Relaxed crystal structures

MoTe2 (P63/mmc), relaxed in optB86b-vdW:
{"group": "P6_3/mmc", "cell": {"a": 3.531, "c": 14.076}, "sites": [["Mo", "2c", "1/3", "2/3", 0.25], ["Te", "4f", "1/3", "2/3", 0.621]]}

ScRhTe (F-43m), relaxed in optB86b-vdW:
{"group": "F-43m", "cell": {"a": 6.271}, "sites": [["Sc", "4a", 0, 0, 0], ["Te", "4b", 0.5, 0.5, 0.5], ["Rh", "4c", 0.25, 0.25, 0.25]]}

Sc2Pt2SnTe (P-4m2), relaxed in optB86b-vdW:
{"group": "P-4m2", "cell": {"a": 4.515, "c": 6.345}, "sites": [["Sc", "1a", 0, 0, 0], ["Sc", "1c", 0.5, 0.5, 0.5], ["Sn", "1b", 0.5, 0.5, 0], ["Te", "1d", 0, 0, 0.5], ["Pt", "2g", 0, 0.5, 0.2476]]}

YRhTe (P63mc), relaxed in optB86b-vdW:
{"group": "P6_3mc", "cell": {"a": 4.483, "c": 7.431}, "sites": [["Y", "2a", 0, 0, 0], ["Te", "2b", "1/3", "2/3", 0.2673], ["Rh", "2b", "1/3", "2/3", 0.6762]]}

WMoTe4 (P-6m2), relaxed in optB86b-vdW:
{"group": "P-6m2", "cell": {"a": 3.537, "c": 14.179}, "sites": [["W", "1a", 0, 0, 0], ["Te", "2h", "1/3", "2/3", 0.1283], ["Mo", "1d", "1/3", "2/3", 0.5], ["Te", "2i", "2/3", "1/3", 0.3722]]}

WMoTe3Se (Pm), relaxed in optB86b-vdW:
{"group": "Pm", "cell": {"a": 6.007, "b": 3.474, "c": 13.92, "beta": 89.05}, "sites": [["W", "1a", 0.006, 0, 0], ["W", "1b", 0.4937, 0.5, -0.0003], ["Se", "1b", 0.162, 0.5, 0.1162], ["Te", "1a", 0.6612, 0, 0.1319], ["Te", "1b", 0.1702, 0.5, 0.8646], ["Te", "1a", 0.6728, 0, 0.869], ["Mo", "1b", 0.1917, 0.5, 0.4877], ["Mo", "1a", 0.6808, 0, 0.4872], ["Se", "1b", 0.5238, 0.5, 0.3717], ["Te", "1a", 0.0251, 0, 0.3559], ["Te", "1b", 0.5159, 0.5, 0.6219], ["Te", "1a", 0.0133, 0, 0.618]]}

PdSc2RuTe2 (P-4m2), relaxed in optB86b-vdW:
{"group": "P-4m2", "cell": {"a": 4.449, "c": 6.346}, "sites": [["Ru", "1a", 0, 0, 0], ["Pd", "1c", 0.5, 0.5, 0.5], ["Te", "2g", 0, 0.5, 0.241], ["Sc", "2g", 0, 0.5, 0.755]]}

BaPdTe2 (Cmcm), relaxed in optB86b-vdW:
{"group": "Cmcm", "cell": {"a": 7.635, "b": 11.732, "c": 5.937}, "sites": [["Ba", "4c", 0, 0.3588, 0.25], ["Pd", "4a", 0, 0, 0], ["Te", "8g", 0.2382, 0.108, 0.25]]}

BaPtTe2 (Cmcm), relaxed in optB86b-vdW:
{"group": "Cmcm", "cell": {"a": 7.648, "b": 11.805, "c": 5.847}, "sites": [["Ba", "4c", 0, 0.363, 0.25], ["Pt", "4a", 0, 0, 0], ["Te", "8g", 0.2356, 0.1128, 0.25]]}
